Relaxed point defects in Y3Ni4Ga4 (Immm)

Each is one defect in a periodic cell, named by the atoms that it adds and removes. Nearby atoms may have rearranged, and its site needn't be the most stable one. Unless it was free, the lattice is the bulk crystal's, which may come from another functional.

One Y vacancy (Ga36Ni36Y26, net moment 1.6 μB), relaxed in r2SCAN:
98
Lattice="11.3802 0 0 -5.6901 -6.2081 12.2715 0 -24.8323 24.543" pbc="T T T"
Y 0.052 -1.995 3.629
Y 3.821 -2.153 3.665
Y 7.59 -1.987 3.705
Ga 5.787 -4.174 4.827
Ga 9.5 -4.096 4.793
Ga 1.869 -4.151 4.852
Ni 7.671 -4.152 6.247
Ni 3.842 -4.109 6.18
Ni -0.049 -4.09 6.257
Ga -0.027 -6.208 7.442
Ga 3.893 -6.208 7.428
Ga 7.619 -6.208 7.539
Y 1.954 -8.244 8.489
Y 5.682 -8.358 8.628
Y 9.532 -8.298 8.699
Ni 0.112 -6.208 9.861
Ni 3.777 -6.208 9.859
Ni 7.587 -6.208 9.887
Ga 3.675 -8.374 10.921
Ga 0.21 -8.378 10.955
Ga 7.618 -8.281 11.004
Y 5.712 -10.318 12.24
Y -1.794 -6.208 12.161
Y 5.658 -6.208 12.178
Y -1.888 -10.356 12.284
Y 1.953 -10.371 12.532
Ga -0.027 -12.416 13.633
Ga 3.972 -12.416 13.558
Ga 7.508 -12.416 13.568
Ga 0.016 -8.254 13.574
Ga 3.836 -8.268 13.555
Ga -3.754 -8.23 13.554
Ni -0.057 -14.508 14.723
Ni 3.959 -14.483 14.679
Ni 7.552 -14.502 14.709
Ni -3.828 -10.33 14.709
Ni -0.057 -10.323 14.723
Ni 3.959 -10.348 14.679
Y -1.908 -12.416 15.942
Y 1.964 -12.416 15.898
Y 5.704 -12.416 15.994
Ga 3.81 -14.527 17.064
Ga 7.559 -14.472 17.123
Ga 0.096 -14.449 17.099
Ni 7.405 -16.515 18.3
Ni 3.918 -16.55 18.435
Ni 0.091 -16.467 18.383
Ni -3.759 -12.416 18.376
Ni 0.105 -12.416 18.354
Ni 3.764 -12.416 18.351
Ni 1.889 -18.624 18.508
Ni 5.752 -18.624 18.509
Ni -1.848 -14.514 18.452
Ni 1.981 -14.471 18.519
Ni 5.641 -14.534 18.529
Ga -1.974 -16.762 19.474
Ga 1.97 -16.568 19.761
Ga 5.768 -16.661 19.913
Ni 7.804 -18.624 20.029
Y -0.096 -18.624 20.973
Y 3.791 -18.624 20.999
Ni 9.126 -20.655 21.897
Ni -2.254 -16.593 21.897
Ni 1.819 -20.677 22.149
Ni 1.819 -16.57 22.149
Ni 6.4 -20.528 22.182
Ni -4.98 -16.719 22.182
Ga -3.303 -18.624 22.433
Ga 5.9 -22.661 23.226
Ga 9.366 -22.666 23.193
Ga 1.928 -22.758 23.276
Ga 1.883 -18.624 23.292
Ga 5.642 -18.624 23.382
Y 0.021 -20.722 24.511
Y 7.631 -24.832 24.588
Y 3.802 -20.683 24.556
Y -3.737 -20.669 24.803
Ga -1.854 -22.771 25.827
Ga 1.936 -22.809 25.825
Ga 5.706 -22.785 25.846
Ni -1.876 -24.832 26.995
Ni 2.15 -24.832 27.089
Ni 5.52 -24.832 27.085
Y -3.791 -22.844 28.249
Y 0.052 -22.836 28.172
Y 3.821 -22.678 28.208
Ga -1.851 -24.832 29.433
Ga 2.111 -24.832 29.555
Ga 5.516 -24.832 29.603
Ni 1.715 -26.94 30.572
Ni 5.781 -26.988 30.655
Ni -1.772 -26.905 30.706
Ga 3.716 -26.693 31.746
Ga -3.72 -26.887 32.033
Ga 0.078 -26.795 32.185
Y 1.954 -29.003 33.033
Y -1.848 -28.95 33.242
Y 5.682 -28.889 33.171

One Ni vacancy (Ga36Ni35Y27, net moment 1.8 μB), relaxed in r2SCAN:
98
Lattice="11.3802 0 0 -5.6901 -6.2081 12.2715 0 -24.8323 24.543" pbc="T T T"
Y 0 -2.146 3.715
Y 3.761 -2.012 3.654
Y 7.619 -2.012 3.654
Ga 1.95 -4.184 4.826
Ga 9.43 -4.184 4.826
Ga 5.69 -4.126 4.772
Ni 0 -4.176 6.17
Ni 3.858 -4.15 6.222
Ni 7.523 -4.15 6.222
Ga 0 -6.208 7.473
Ga 3.807 -6.208 7.481
Ga 7.573 -6.208 7.481
Y 1.89 -8.306 8.612
Y 9.49 -8.306 8.612
Y 5.69 -8.248 8.719
Ni 0 -6.208 9.869
Ni 3.743 -6.208 9.871
Ni 7.637 -6.208 9.871
Ga 0 -8.317 10.962
Ga 3.747 -8.266 11.034
Ga 7.633 -8.266 11.034
Y -1.903 -10.339 12.288
Y 1.903 -10.339 12.288
Y 5.69 -10.337 12.289
Ga 0 -12.416 13.5
Ga 3.802 -12.416 13.561
Ga 7.579 -12.416 13.561
Ga 0 -8.289 13.557
Ga -3.819 -8.237 13.596
Ga 3.819 -8.237 13.596
Ni 0 -14.468 14.666
Ni 3.767 -14.495 14.701
Ni 7.613 -14.495 14.701
Ni 0 -10.364 14.666
Ni -3.767 -10.337 14.701
Ni 3.767 -10.337 14.701
Y -1.874 -12.416 15.881
Y 1.874 -12.416 15.881
Y 5.69 -12.416 15.903
Ga 0 -14.498 17.044
Ga 3.74 -14.44 17.097
Ga 7.64 -14.44 17.097
Ni 0 -16.553 18.326
Ni 0 -12.416 18.344
Ni 3.648 -16.453 18.363
Ni 7.732 -16.453 18.363
Ni 5.69 -14.448 18.442
Ni -3.777 -12.416 18.368
Ni 3.777 -12.416 18.368
Ni 1.871 -18.624 18.501
Ni 9.51 -18.624 18.501
Ni -1.833 -14.474 18.494
Ni 1.833 -14.474 18.494
Ga 5.69 -16.621 19.502
Ga -1.82 -16.547 19.788
Ga 1.82 -16.547 19.788
Y 3.764 -18.624 20.872
Y 7.616 -18.624 20.872
Y 0 -18.624 20.996
Ni 5.69 -20.669 21.966
Ni 5.69 -16.579 21.966
Ni 1.895 -20.7 22.169
Ni 9.485 -20.7 22.169
Ni -1.895 -16.548 22.169
Ni 1.895 -16.548 22.169
Ga 5.69 -22.723 23.233
Ga 5.69 -18.624 23.214
Ga 1.943 -22.774 23.305
Ga 9.437 -22.774 23.305
Ga -1.932 -18.624 23.292
Ga 1.932 -18.624 23.292
Y 0 -24.832 24.549
Y 3.827 -24.832 24.558
Y 7.553 -24.832 24.558
Y -3.787 -20.701 24.56
Y 0 -20.703 24.56
Y 3.787 -20.701 24.56
Ga 5.69 -22.751 25.829
Ga -1.872 -22.804 25.868
Ga 1.872 -22.804 25.868
Ni 5.69 -24.832 26.953
Ni -1.69 -24.832 27.148
Ni 1.69 -24.832 27.148
Y -3.761 -22.82 28.197
Y 3.761 -22.82 28.197
Y 0 -22.686 28.258
Ga 5.69 -24.832 29.351
Ga -1.728 -24.832 29.644
Ga 1.728 -24.832 29.644
Ni -2.042 -27.003 30.635
Ni 2.042 -27.003 30.635
Ni 5.69 -26.904 30.597
Ga 0 -26.836 31.774
Ga -3.87 -26.909 32.059
Ga 3.87 -26.909 32.059
Y -1.89 -28.943 33.156
Y 1.89 -28.943 33.156
Y 5.69 -29 33.262

One Ga vacancy (Ga35Ni36Y27, net moment 3.1 μB), relaxed in r2SCAN:
98
Lattice="11.3802 0 0 -5.6901 -6.2081 12.2715 0 -24.8323 24.543" pbc="T T T"
Y 0 -2.063 3.599
Y 3.797 -2.076 3.651
Y 7.583 -2.076 3.651
Ga 1.879 -4.138 4.82
Ga 5.69 -4.145 4.819
Ga 9.501 -4.138 4.82
Ni 0 -4.118 6.239
Ni 3.784 -4.135 6.206
Ni 7.596 -4.135 6.206
Ga 0 -6.208 7.489
Ga 3.778 -6.208 7.464
Ga 7.602 -6.208 7.464
Y 5.69 -8.283 8.637
Y 1.892 -8.295 8.659
Y 9.489 -8.295 8.659
Ni 0 -6.208 9.886
Ni 3.823 -6.208 9.854
Ni 7.557 -6.208 9.854
Ga 0 -8.307 11.002
Ga 3.797 -8.279 11.001
Ga 7.583 -8.279 11.001
Y 1.879 -10.376 12.233
Y 9.502 -10.376 12.233
Y 5.69 -10.333 12.333
Y -1.876 -6.208 12.254
Y 1.876 -6.208 12.254
Ga 0 -12.416 13.543
Ga 3.732 -12.416 13.547
Ga 7.648 -12.416 13.547
Ga -3.743 -8.28 13.543
Ga 3.743 -8.28 13.543
Ga 0 -8.282 13.558
Ni 0 -14.47 14.685
Ni 3.784 -14.487 14.696
Ni 7.596 -14.487 14.696
Ni 0 -10.362 14.685
Ni -3.784 -10.345 14.696
Ni 3.784 -10.345 14.696
Y -1.902 -12.416 15.925
Y 1.902 -12.416 15.925
Y 5.69 -12.416 15.876
Ga 0 -14.48 17.09
Ga 3.811 -14.486 17.092
Ga 7.569 -14.486 17.092
Ni 3.818 -16.56 18.346
Ni 7.563 -16.56 18.346
Ni 0 -16.548 18.362
Ni -3.811 -12.416 18.353
Ni 0 -12.416 18.359
Ni 3.811 -12.416 18.353
Ni 1.92 -18.624 18.483
Ni 5.69 -18.624 18.469
Ni 9.46 -18.624 18.483
Ni -1.906 -14.489 18.478
Ni 1.906 -14.489 18.478
Ni 5.69 -14.506 18.51
Ga -1.917 -16.561 19.735
Ga 1.917 -16.561 19.735
Ga 5.69 -16.589 19.764
Y 0 -18.624 20.879
Y 3.801 -18.624 20.991
Y 7.579 -18.624 20.991
Ni 1.934 -20.683 22.136
Ni 9.446 -20.683 22.136
Ni -1.934 -16.565 22.136
Ni 1.934 -16.565 22.136
Ni 5.69 -20.608 22.167
Ni 5.69 -16.641 22.167
Ga 1.893 -22.761 23.272
Ga 9.487 -22.761 23.272
Ga 5.69 -22.733 23.274
Ga -1.794 -18.624 23.285
Ga 1.794 -18.624 23.285
Y 3.811 -20.664 24.504
Y 7.569 -20.664 24.504
Y 0 -24.832 24.561
Y 0 -20.708 24.605
Ga -1.947 -22.761 25.815
Ga 1.947 -22.761 25.815
Ga 5.69 -22.759 25.83
Ni -1.943 -24.832 26.957
Ni 1.943 -24.832 26.957
Ni 5.69 -24.832 26.981
Y 0 -22.769 28.142
Y -3.797 -22.756 28.194
Y 3.797 -22.756 28.194
Ga -1.889 -24.832 29.348
Ga 1.889 -24.832 29.348
Ga 5.69 -24.832 29.386
Ni -1.873 -26.896 30.618
Ni 1.873 -26.896 30.618
Ni 5.69 -26.909 30.634
Ga -3.773 -26.896 32.006
Ga 0 -26.868 32.036
Ga 3.773 -26.896 32.006
Y -1.892 -28.953 33.202
Y 1.892 -28.953 33.202
Y 5.69 -28.965 33.18
